Relaxed point defects in P2O3 (P21)

Each is one defect in a periodic cell, named by the atoms that it adds and removes. Nearby atoms may have rearranged, and its site needn't be the most stable one. Unless it was free, the lattice is the bulk crystal's, which may come from another functional.

One P vacancy (O120P79, charge +1), relaxed in r2SCAN+rVV10:
199
Lattice="9.7933 -6.8015 -0.159 9.7933 6.8015 -0.159 -1.221 0 21.6935" pbc="T T T"
O 11.022 -3.151 0.027
P 13.471 -1.264 -0.011
O 11.023 3.651 0.032
O 6.124 -3.15 0.109
P 3.676 -1.262 0.148
P 8.573 -1.264 0.07
O 6.128 3.651 0.108
P 8.574 5.539 0.069
O 15.929 1.167 0.599
O 11.033 -5.635 0.675
O 11.034 1.167 0.683
O 6.138 1.167 0.757
O 17.16 -1.282 0.922
O 9.813 -1.284 1.042
O 12.263 -1.284 1.001
O 14.711 -1.284 0.962
O 9.814 5.52 1.042
O 4.916 -1.282 1.12
O 7.366 -1.282 1.083
P 15.94 -2.224 1.214
O 2.47 -1.281 1.161
P 11.043 -2.225 1.293
P 11.043 4.579 1.296
P 6.145 -2.223 1.374
O 13.499 -3.951 1.524
O 13.491 2.853 1.534
O 8.597 -3.944 1.609
O 8.605 2.856 1.617
O 11.065 -2.816 2.62
O 11.065 3.991 2.625
O 6.166 -2.814 2.702
O 6.169 3.987 2.701
P 8.619 -4.543 2.93
P 8.624 2.259 2.939
P 13.515 2.257 2.856
P 3.726 2.254 3.005
O 14.741 1.315 3.111
O 17.197 1.316 3.068
O 9.845 -5.487 3.184
O 7.406 1.318 3.233
O 9.846 1.314 3.199
O 12.3 1.314 3.158
O 2.508 1.313 3.301
O 4.951 1.311 3.265
O 13.528 -1.128 3.527
O 8.635 -1.127 3.614
O 8.633 5.676 3.614
O 3.736 -1.128 3.691
P 11.09 -5.541 4.148
O 13.543 -3.634 4.124
P 15.986 1.26 4.075
O 13.538 3.171 4.135
O 8.642 -3.631 4.21
P 6.192 1.258 4.235
P 11.09 1.259 4.165
O 8.647 3.173 4.218
O 15.991 -0.278 4.414
O 11.096 -0.278 4.507
P 8.649 -2.13 4.647
P 13.546 -2.133 4.559
O 1.302 -0.278 4.649
O 6.199 -0.28 4.573
P 3.752 -2.129 4.726
P 8.65 4.676 4.65
O 16.006 2.173 5.189
O 11.109 -4.627 5.261
O 6.207 2.171 5.349
O 11.108 2.174 5.278
O 14.778 -2.1 5.544
O 9.881 -2.101 5.633
O 12.344 -2.11 5.58
O 9.88 4.714 5.638
O 12.343 4.705 5.589
O 4.984 -2.098 5.71
O 7.447 -2.1 5.668
P 16.01 -1.134 5.745
O 7.447 4.705 5.67
P 11.121 -1.145 5.832
P 6.219 -1.135 5.906
P 1.326 -1.126 5.985
O 16.026 -0.419 6.993
O 11.154 -0.444 7.087
O 1.356 -0.403 7.228
O 6.24 -0.417 7.151
P 16.999 1.261 9.507
P 8.674 -0.49 9.594
P 13.482 -0.523 9.645
P 7.28 1.247 9.591
P 8.725 2.927 9.634
P 7.269 4.606 9.601
P 8.665 6.345 9.57
P 8.683 -3.871 9.738
P 7.207 -2.191 9.681
P 11.968 -2.136 9.685
P 12.099 1.252 9.658
P 13.576 2.931 9.66
P 12.085 4.6 9.66
P 3.665 -0.416 9.79
P 2.143 1.199 9.817
P 14.614 -0.492 11.615
P 9.65 -0.435 11.626
P 6.264 1.248 11.61
P 16.084 1.201 11.563
P 14.649 2.93 11.645
P 6.278 4.617 11.623
P 9.629 6.297 11.601
P 6.275 -2.133 11.726
P 11.116 -2.147 11.705
P 11.119 1.22 11.704
P 9.671 2.929 11.675
P 11.114 4.641 11.703
P 9.668 -3.871 11.769
P 4.799 -0.435 11.752
P 1.318 1.201 11.841
P 4.957 2.935 11.828
O 12.139 -3.833 14.207
O 12.115 2.984 14.23
O 7.211 -3.812 14.308
O 7.26 2.98 14.311
P 12.153 -4.54 15.46
P 12.146 2.267 15.476
P 7.246 -4.533 15.551
O 15.819 1.297 15.636
P 7.262 2.266 15.558
O 8.487 -5.492 15.739
O 10.922 1.3 15.72
O 13.384 1.307 15.669
O 3.593 1.298 15.825
O 6.027 1.307 15.785
O 8.489 1.294 15.764
O 1.128 1.302 15.858
O 12.155 -1.226 16.03
O 7.267 -1.23 16.113
O 7.26 5.57 16.107
O 2.367 -1.228 16.187
P 9.72 -5.528 16.723
P 9.724 1.267 16.745
P 14.615 1.271 16.655
O 12.172 -3.68 16.789
P 4.826 1.271 16.808
O 12.171 3.123 16.808
O 7.273 -3.682 16.887
O 7.276 3.121 16.89
P 12.176 -2.144 17.14
O 14.618 -0.232 17.088
P 7.282 -2.144 17.227
O 4.836 -0.23 17.244
O 9.732 -0.234 17.177
P 7.28 4.66 17.224
P 2.384 -2.139 17.303
O -0.069 -0.228 17.318
O 14.632 2.272 17.69
O 9.739 -4.527 17.758
O 4.84 2.274 17.843
O 9.739 2.271 17.778
O 10.967 -2.095 18.149
O 13.421 -2.092 18.105
O 10.965 4.722 18.148
O 6.07 -2.086 18.231
O 8.526 -2.092 18.193
O 6.069 4.717 18.23
O 8.525 4.719 18.188
O 3.629 -2.083 18.268
P 14.643 -1.145 18.366
P 9.749 5.665 18.442
P 9.752 -1.152 18.452
P 4.854 -1.141 18.525
O 17.095 0.586 18.596
O 12.199 0.586 18.678
O 2.409 0.588 18.833
O 7.309 0.586 18.757
O 14.661 -0.549 19.688
O 9.774 -0.557 19.775
O 4.875 -0.542 19.846
O -0.024 -0.537 19.921
P 12.222 1.177 20.006
P 7.325 -5.624 20.083
P 7.327 1.177 20.085
P 2.43 1.178 20.161
O 8.555 -4.683 20.333
O 11.003 -4.683 20.294
O 8.556 2.117 20.341
O 11.002 2.117 20.3
O 13.451 2.118 20.257
O 6.105 -4.683 20.376
O 3.659 2.118 20.416
O 6.106 2.118 20.375
O 12.234 -2.235 20.62
O 7.334 -2.234 20.701
O 7.337 4.568 20.7
O 2.437 -2.233 20.779
O 17.14 0.251 21.189
P 14.691 2.138 21.23
P 9.795 -4.664 21.306
O 12.244 0.25 21.27
P 9.795 2.137 21.313
O 7.346 0.25 21.35
O 2.45 0.251 21.427
P 4.899 2.137 21.388

One P vacancy (O120P79, charge -1), relaxed in r2SCAN+rVV10:
199
Lattice="9.7933 -6.8015 -0.159 9.7933 6.8015 -0.159 -1.221 0 21.6935" pbc="T T T"
O 11.024 -3.147 0.025
P 13.472 -1.259 -0.007
O 11.024 3.656 0.043
O 6.126 -3.147 0.111
P 8.575 -1.259 0.069
O 6.13 3.655 0.113
P 8.576 5.542 0.085
P 3.679 -1.259 0.162
O 15.924 1.168 0.597
O 11.036 -5.634 0.674
O 11.034 1.17 0.683
O 6.146 1.169 0.754
O 17.159 -1.277 0.935
O 9.817 -1.279 1.036
O 12.262 -1.279 1
O 14.713 -1.278 0.962
O 4.922 -1.278 1.131
O 7.367 -1.278 1.079
O 9.817 5.527 1.054
P 15.939 -2.222 1.223
O 2.47 -1.274 1.17
P 11.044 -2.223 1.293
P 11.045 4.583 1.311
P 6.15 -2.222 1.38
O 13.491 -3.943 1.53
O 8.605 -3.952 1.602
O 13.494 2.889 1.567
O 8.606 2.897 1.651
O 11.063 -2.817 2.616
O 11.068 3.995 2.637
O 6.179 -2.816 2.703
O 6.16 3.987 2.706
P 8.625 -4.551 2.926
P 13.517 2.284 2.888
O 17.196 1.313 3.049
P 3.719 2.257 3.013
P 8.624 2.288 2.971
O 14.739 1.33 3.113
O 9.846 -5.5 3.172
O 7.408 1.337 3.232
O 9.846 1.337 3.206
O 12.301 1.336 3.164
O 2.507 1.307 3.295
O 4.949 1.318 3.251
O 13.52 -1.139 3.524
O 8.642 -1.14 3.594
O 8.639 5.67 3.645
O 3.734 -1.133 3.715
O 13.527 -3.634 4.128
P 15.992 1.253 4.073
P 11.088 -5.552 4.151
O 8.652 -3.637 4.197
P 6.187 1.254 4.233
P 11.09 1.265 4.178
O 13.544 3.183 4.174
O 8.642 3.185 4.259
O 15.99 -0.286 4.388
O 6.201 -0.286 4.539
O 11.095 -0.274 4.489
P 8.654 -2.133 4.642
P 13.54 -2.13 4.573
O 1.303 -0.28 4.655
P 8.654 4.692 4.706
P 3.752 -2.11 4.777
O 11.101 -4.609 5.237
O 16.026 2.177 5.175
O 6.191 2.177 5.337
O 11.109 2.186 5.284
O 14.784 -2.108 5.53
O 7.442 -2.112 5.638
O 9.885 -2.099 5.618
O 12.341 -2.094 5.588
O 12.341 4.727 5.626
O 4.993 -2.066 5.742
O 7.444 4.735 5.71
O 9.887 4.733 5.68
P 11.113 -1.126 5.84
P 15.991 -1.11 5.757
P 6.245 -1.111 5.908
P 1.33 -1.092 6.036
O 15.954 -0.333 6.959
O 11.125 -0.387 7.066
O 6.329 -0.333 7.106
O 1.352 -0.304 7.231
P 12.359 4.501 9.421
P 17.005 1.244 9.5
P 8.615 6.309 9.451
P 3.904 -0.614 9.588
P 13.411 -0.619 9.637
P 8.611 2.902 9.639
P 7.157 4.582 9.611
P 8.677 -3.883 9.745
P 7.169 -2.237 9.704
P 8.55 -0.459 9.655
P 12.082 1.174 9.685
P 7.1 1.254 9.683
P 13.647 2.73 9.65
P 11.85 -2.213 9.829
P 12.883 -4.199 9.912
P 0.16 -0.311 11.423
P 11.255 4.686 11.371
P 16.086 1.066 11.548
P 4.775 -0.643 11.593
P 14.559 -0.574 11.573
P 1.563 1.474 11.56
P 9.703 3.056 11.608
P 6.148 4.491 11.648
P 9.462 -0.342 11.709
P 6.129 1.123 11.708
P 11.028 1.249 11.686
P 14.687 2.805 11.66
P 9.676 -3.881 11.775
P 6.342 -2.27 11.762
P 10.917 -2.03 11.836
P 4.654 2.814 11.779
O 12.11 -3.788 14.243
O 12.137 3.048 14.247
O 7.248 -3.791 14.336
O 7.26 3.036 14.328
P 12.146 -4.539 15.461
P 7.261 2.272 15.54
P 12.154 2.281 15.456
P 7.259 -4.544 15.553
O 15.826 1.288 15.637
O 10.929 1.306 15.7
O 13.383 1.303 15.663
O 8.486 -5.52 15.765
O 3.59 1.296 15.82
O 6.032 1.302 15.777
O 8.485 1.29 15.752
O 1.136 1.284 15.879
O 12.164 -1.234 16.047
O 7.267 -1.241 16.121
O 7.269 5.568 16.135
O 2.36 -1.227 16.217
P 14.615 1.262 16.638
P 9.726 -5.547 16.729
P 9.727 1.264 16.713
O 12.174 -3.699 16.819
P 4.828 1.264 16.787
O 12.175 3.108 16.825
O 7.278 -3.702 16.912
O 7.277 3.102 16.907
P 12.18 -2.163 17.145
O 14.617 -0.244 17.081
P 7.285 -2.163 17.225
O 4.837 -0.242 17.231
O 9.739 -0.243 17.155
P 7.284 4.638 17.233
P 2.385 -2.159 17.313
O -0.06 -0.249 17.335
O 14.632 2.249 17.691
O 9.743 -4.554 17.776
O 4.843 2.249 17.841
O 9.743 2.249 17.767
O 13.424 -2.101 18.12
O 6.073 -2.092 18.239
O 8.53 -2.093 18.197
O 10.969 -2.096 18.16
O 6.071 4.707 18.245
O 8.527 4.699 18.211
O 10.97 4.7 18.174
O 3.633 -2.092 18.282
P 9.755 -1.146 18.435
P 14.645 -1.15 18.361
P 4.858 -1.143 18.514
P 9.752 5.645 18.453
O 17.098 0.577 18.609
O 12.199 0.587 18.683
O 2.412 0.579 18.846
O 7.312 0.59 18.76
O 14.664 -0.544 19.682
O 4.88 -0.535 19.834
O 9.774 -0.54 19.757
O -0.022 -0.552 19.934
P 12.222 1.181 20.007
P 7.326 -5.627 20.09
P 7.33 1.182 20.084
P 2.434 1.176 20.168
O 8.555 -4.683 20.34
O 11.007 -4.682 20.3
O 8.557 2.126 20.346
O 11.005 2.126 20.307
O 13.45 2.124 20.26
O 6.108 -4.681 20.382
O 3.66 2.122 20.421
O 6.111 2.126 20.378
O 12.235 -2.231 20.626
O 7.336 -2.231 20.702
O 7.337 4.568 20.719
O 2.442 -2.232 20.797
O 17.14 0.253 21.202
P 14.691 2.142 21.231
P 9.797 -4.662 21.308
O 12.243 0.255 21.274
P 9.797 2.144 21.318
O 2.456 0.254 21.439
O 7.349 0.255 21.351
P 4.903 2.143 21.389

One O vacancy (O119P80, charge -3, atomic moments summing to 0.5 μB), loosely relaxed in r2SCAN+rVV10:
199
Lattice="9.7933 -6.8015 -0.159 9.7933 6.8015 -0.159 -1.221 0 21.6935" pbc="T T T"
O 10.988 3.638 0.036
O 6.093 -3.152 0.117
O 10.994 -3.13 0.061
P 8.546 -1.271 0.145
P 13.433 -1.268 0.09
O 6.077 3.652 0.148
P 8.535 5.537 0.08
P 3.647 -1.265 0.157
O 15.916 1.128 0.576
O 11.012 -5.654 0.659
O 10.998 1.115 0.66
O 6.07 1.132 0.754
O 17.118 -1.279 0.908
O 14.684 -1.28 1.032
O 9.788 5.518 1.014
O 2.424 -1.282 1.129
O 4.888 -1.285 1.104
O 7.32 -1.292 1.117
O 9.785 -1.284 1.091
O 12.223 -1.282 1.078
P 15.916 -2.229 1.278
P 11.009 4.574 1.31
P 6.103 -2.241 1.414
P 11.005 -2.237 1.385
O 13.438 2.803 1.513
O 8.519 -3.961 1.604
O 13.46 -3.852 1.62
O 8.549 2.811 1.583
O 11.027 3.998 2.63
O 6.085 -2.854 2.715
O 11.003 -2.892 2.663
O 6.185 3.98 2.748
P 13.426 2.169 2.841
P 8.625 2.179 2.911
P 8.559 -4.524 2.962
O 14.701 1.259 3.035
O 17.142 1.288 3.039
O 9.804 -5.492 3.118
O 9.813 1.267 3.134
O 12.245 1.267 3.131
P 3.683 2.36 3.126
O 7.348 1.293 3.184
O 2.463 1.358 3.299
O 4.907 1.37 3.26
O 8.611 5.609 3.524
O 3.654 -1.205 3.578
O 8.573 -1.232 3.705
O 13.419 -1.194 3.851
P 15.917 1.188 4.039
P 11.025 -5.538 4.123
O 13.547 3.131 4.088
O 8.597 -3.685 4.219
P 6.157 1.245 4.219
O 8.617 3.136 4.16
O 13.511 -3.649 4.256
P 11.03 1.086 4.289
O 15.961 -0.347 4.352
O 6.07 -0.288 4.516
O 1.247 -0.3 4.564
P 8.609 4.629 4.585
P 3.664 -2.172 4.652
O 11.012 -0.297 4.697
P 8.648 -2.149 4.841
P 13.354 -2.136 4.968
O 11.042 2.272 5.141
O 15.878 2.082 5.167
O 11.002 -4.699 5.288
O 6.244 2.132 5.351
O 7.128 -2.266 5.488
O 12.215 4.633 5.451
O 7.442 4.663 5.607
O 9.81 4.731 5.603
O 14.856 -2.135 5.688
O 4.769 -1.997 5.742
P 16.018 -1.157 5.73
P 11.067 5.654 5.735
P 6.131 -1.179 5.839
O 9.518 -2.196 6.002
O 12.461 -2.305 6.099
O 16.226 -0.34 6.905
O 1.378 -0.434 7.141
O 6.24 -0.436 7.074
P 10.774 -1.561 8.1
P 7.562 -2.249 9.368
P 9.197 -0.679 9.364
P 13.744 -0.361 9.431
P 12.257 1.316 9.424
P 7.364 1.416 9.41
P 8.994 -3.909 9.547
P 3.87 -0.397 9.476
P 13.728 3.006 9.454
P 12.252 4.671 9.469
P 7.451 -5.499 9.597
P 2.405 1.306 9.633
P 3.843 3.019 9.566
P 8.836 3.04 9.553
P 7.392 4.702 9.586
P 8.831 6.378 9.554
P 12.215 -1.988 9.651
P 6.53 -2.047 11.386
P 5.017 -0.395 11.422
P 14.749 -0.346 11.432
P 6.403 1.342 11.4
P 16.254 1.312 11.44
P 9.895 -0.44 11.464
P 11.331 1.271 11.479
P 11.351 4.68 11.531
P 9.924 -3.841 11.614
P 5.06 -3.74 11.574
P 4.901 3.043 11.574
P 9.88 2.978 11.563
P 6.361 4.734 11.591
P 11.348 -2.097 11.703
P 0.091 -0.427 11.714
P 1.576 1.244 11.723
O 12.1 2.99 14.247
O 12.15 -3.767 14.282
O 7.204 -3.75 14.35
O 7.22 2.975 14.312
P 12.142 -4.518 15.504
P 12.125 2.263 15.482
P 7.228 -4.507 15.568
O 15.8 1.313 15.642
P 7.235 2.259 15.555
O 10.903 1.289 15.735
O 13.36 1.296 15.682
O 8.463 -5.479 15.751
O 6.006 1.295 15.806
O 8.465 1.287 15.773
O 1.11 1.322 15.873
O 3.567 1.298 15.866
O 12.129 -1.233 16.077
O 7.238 5.573 16.112
O 2.356 -1.233 16.197
O 7.241 -1.225 16.161
P 9.698 -5.517 16.731
P 14.596 1.275 16.66
P 4.811 1.271 16.834
P 9.699 1.265 16.753
O 12.147 3.117 16.822
O 7.25 -3.68 16.925
O 12.152 -3.683 16.856
O 7.257 3.121 16.89
O 14.604 -0.226 17.1
P 12.154 -2.144 17.193
O 9.706 -0.231 17.205
P 7.258 4.659 17.225
P 2.365 -2.145 17.313
P 7.258 -2.144 17.271
O -0.087 -0.219 17.318
O 4.816 -0.227 17.277
O 14.604 2.284 17.687
O 9.714 -4.513 17.763
O 9.714 2.282 17.773
O 4.834 2.286 17.856
O 13.406 -2.081 18.143
O 10.938 4.724 18.143
O 8.506 -2.091 18.226
O 10.941 -2.088 18.193
O 6.045 4.716 18.224
O 8.507 4.723 18.18
O 3.608 -2.089 18.275
O 6.041 -2.088 18.267
P 14.633 -1.134 18.387
P 9.726 5.672 18.446
P 9.726 -1.14 18.493
P 4.825 -1.141 18.559
O 17.082 0.615 18.612
O 12.177 0.553 18.74
O 7.257 0.572 18.816
O 2.376 0.617 18.852
O 14.667 -0.533 19.701
O 9.74 -0.538 19.806
O -0.048 -0.531 19.92
O 4.828 -0.543 19.875
P 7.304 -5.604 20.11
P 7.287 1.17 20.149
P 12.194 1.159 20.069
P 2.395 1.199 20.192
O 8.529 -4.66 20.35
O 10.97 -4.657 20.306
O 8.523 2.111 20.349
O 10.971 2.107 20.31
O 13.423 2.109 20.273
O 6.074 -4.67 20.375
O 3.63 2.136 20.425
O 6.07 2.121 20.414
O 7.308 -2.2 20.735
O 12.201 -2.203 20.683
O 7.293 4.597 20.679
O 2.409 -2.204 20.756
O 17.113 0.256 21.192
P 9.767 -4.632 21.346
O 12.214 0.25 21.335
P 9.763 2.128 21.341
P 14.668 2.142 21.256
O 2.415 0.258 21.431
O 7.308 0.252 21.406
P 4.856 2.147 21.434

One interstitial P atom (O120P81, charge -2, atomic moments summing to 0.5 μB), relaxed in r2SCAN+rVV10:
201
Lattice="9.7933 -6.8015 -0.159 9.7933 6.8015 -0.159 -1.221 0 21.6935" pbc="T T T"
O 11.057 -3.079 0.011
P 13.496 -1.207 0.02
O 11.059 3.696 -0.022
P 8.6 5.587 0.048
O 6.179 -3.097 0.098
P 3.722 -1.213 0.126
P 8.619 -1.207 0.094
O 6.142 3.705 0.091
O 11.068 -5.583 0.649
O 11.067 1.176 0.577
O 15.988 1.2 0.568
O 6.147 1.2 0.719
O 17.188 -1.231 0.891
O 12.296 -1.234 1.028
O 14.751 -1.226 0.961
O 9.855 5.569 0.987
O 2.499 -1.231 1.106
O 4.959 -1.228 1.089
O 7.395 -1.222 1.075
O 9.853 -1.234 1.06
P 15.976 -2.178 1.215
P 11.078 -2.184 1.323
P 11.079 4.622 1.254
P 6.181 -2.174 1.377
O 13.628 2.948 1.449
O 13.546 -3.888 1.533
O 8.553 2.934 1.517
O 8.629 -3.884 1.615
O 11.099 -2.86 2.598
O 11.102 4.034 2.572
O 6.203 -2.761 2.698
O 6.211 4.031 2.692
P 8.676 2.275 2.821
P 13.547 2.284 2.754
P 8.663 -4.474 2.949
O 12.351 1.376 2.922
O 9.877 1.367 2.959
O 14.802 1.358 3.031
P 3.775 2.322 3.026
O 9.888 -5.443 3.149
O 7.429 1.351 3.14
O 17.246 1.366 3.054
O 4.989 1.352 3.238
O 2.551 1.361 3.272
O 8.687 5.694 3.537
O 3.767 -1.107 3.629
O 8.627 -1.132 3.6
O 13.602 -1.139 3.567
P 11.132 1.077 4.021
P 16.006 1.291 4.036
O 13.581 3.195 4.042
P 11.131 -5.525 4.117
O 13.606 -3.604 4.142
O 8.683 3.192 4.103
O 8.695 -3.591 4.224
O 11.138 -0.366 4.161
P 6.258 1.287 4.182
O 16.03 -0.248 4.362
O 6.243 -0.25 4.521
O 1.345 -0.268 4.585
P 8.693 4.674 4.56
P 3.796 -2.122 4.656
P 8.76 -2.063 4.694
P 13.529 -2.087 4.652
O 11.142 2.133 5.023
O 16.011 2.199 5.155
O 11.143 -4.638 5.25
O 6.292 2.196 5.299
O 9.925 4.704 5.547
O 12.391 4.714 5.524
O 5.033 -2.086 5.626
O 14.833 -2.039 5.59
O 7.488 4.705 5.569
O 12.416 -2.202 5.68
O 9.925 -2.087 5.664
O 7.497 -2.038 5.685
P 16.08 -1.105 5.702
P 1.362 -1.136 5.919
P 6.254 -1.104 5.862
P 11.179 -1.699 6.675
O 16.22 -0.366 6.93
O 11.33 -0.282 6.974
O 6.188 -0.372 7.1
O 1.371 -0.422 7.167
P 10.75 -3.183 8.094
P 13.623 -0.306 9.415
P 8.448 -0.614 9.639
P 12.019 1.194 9.611
P 11.94 -2.402 9.694
P 16.722 1.077 9.721
P 13.427 2.853 9.725
P 11.956 4.512 9.74
P 7.005 -2.349 9.752
P 7.008 1.109 9.802
P 8.485 2.77 9.779
P 7.013 4.453 9.77
P 8.414 6.197 9.752
P 8.395 -4.094 9.863
P 3.57 -0.591 9.887
P 2.111 1.054 9.943
P 3.582 2.695 9.894
P 14.336 -0.581 11.503
P 10.891 -2.383 11.635
P 9.514 -0.635 11.621
P 11.007 1.027 11.641
P 14.459 2.836 11.738
P 10.945 4.503 11.745
P 6.119 -2.274 11.814
P 15.846 1.063 11.759
P 9.563 2.745 11.761
P 6.013 4.543 11.778
P 9.44 6.151 11.76
P 9.426 -4.073 11.856
P 4.642 -0.608 11.872
P 6.099 1.078 11.859
P 4.634 2.79 11.882
P 1.1 1.03 11.973
O 12.149 3.022 14.239
O 12.143 -3.73 14.265
O 7.27 3.052 14.327
O 7.22 -3.723 14.369
P 12.176 -4.493 15.478
P 7.286 2.296 15.545
P 12.177 2.284 15.467
P 7.271 -4.494 15.575
O 8.516 -5.456 15.74
O 8.515 1.318 15.74
O 10.959 1.305 15.71
O 13.415 1.32 15.668
O 15.856 1.316 15.656
O 3.619 1.336 15.817
O 6.06 1.324 15.777
O 1.164 1.328 15.872
O 7.293 -1.216 16.136
O 12.195 -1.211 16.059
O 7.285 5.589 16.113
O 2.39 -1.214 16.179
P 9.749 -5.5 16.72
P 9.75 1.284 16.717
P 14.642 1.29 16.656
O 12.205 -3.666 16.839
P 4.856 1.296 16.792
O 12.196 3.134 16.813
O 7.301 -3.668 16.936
O 7.307 3.132 16.899
O 14.646 -0.211 17.096
P 12.209 -2.128 17.169
O 4.858 -0.207 17.23
O 9.752 -0.217 17.161
P 7.306 4.673 17.224
P 2.409 -2.127 17.293
P 7.308 -2.127 17.252
O -0.045 -0.203 17.31
O 9.767 2.29 17.748
O 14.649 2.296 17.687
O 9.766 -4.501 17.759
O 4.877 2.297 17.829
O 13.452 -2.067 18.137
O 10.989 4.742 18.138
O 8.554 -2.062 18.215
O 10.99 -2.065 18.168
O 6.094 4.733 18.229
O 8.555 4.739 18.184
O 3.656 -2.06 18.254
O 6.09 -2.056 18.25
P 14.678 -1.12 18.378
P 9.776 5.689 18.434
P 4.872 -1.107 18.52
P 9.778 -1.113 18.454
O 17.134 0.639 18.588
O 12.259 0.602 18.689
O 2.428 0.642 18.822
O 7.318 0.605 18.764
O 14.714 -0.513 19.693
O 4.88 -0.496 19.833
O 9.804 -0.491 19.761
O 0.008 -0.507 19.909
P 12.265 1.217 20.009
P 7.362 -5.567 20.076
P 7.352 1.219 20.084
P 2.458 1.235 20.151
O 11.043 2.173 20.242
O 8.59 -4.622 20.32
O 11.034 -4.622 20.279
O 8.581 2.174 20.282
O 13.49 2.166 20.252
O 6.14 -4.625 20.353
O 3.689 2.178 20.386
O 6.134 2.167 20.361
O 12.254 -2.158 20.63
O 2.49 -2.164 20.737
O 7.38 -2.159 20.706
O 7.355 4.637 20.658
O 17.174 0.306 21.172
P 14.734 2.195 21.227
P 9.829 -4.589 21.305
O 12.27 0.311 21.284
P 9.828 2.187 21.256
O 2.485 0.307 21.406
O 7.388 0.311 21.357
P 4.923 2.195 21.378
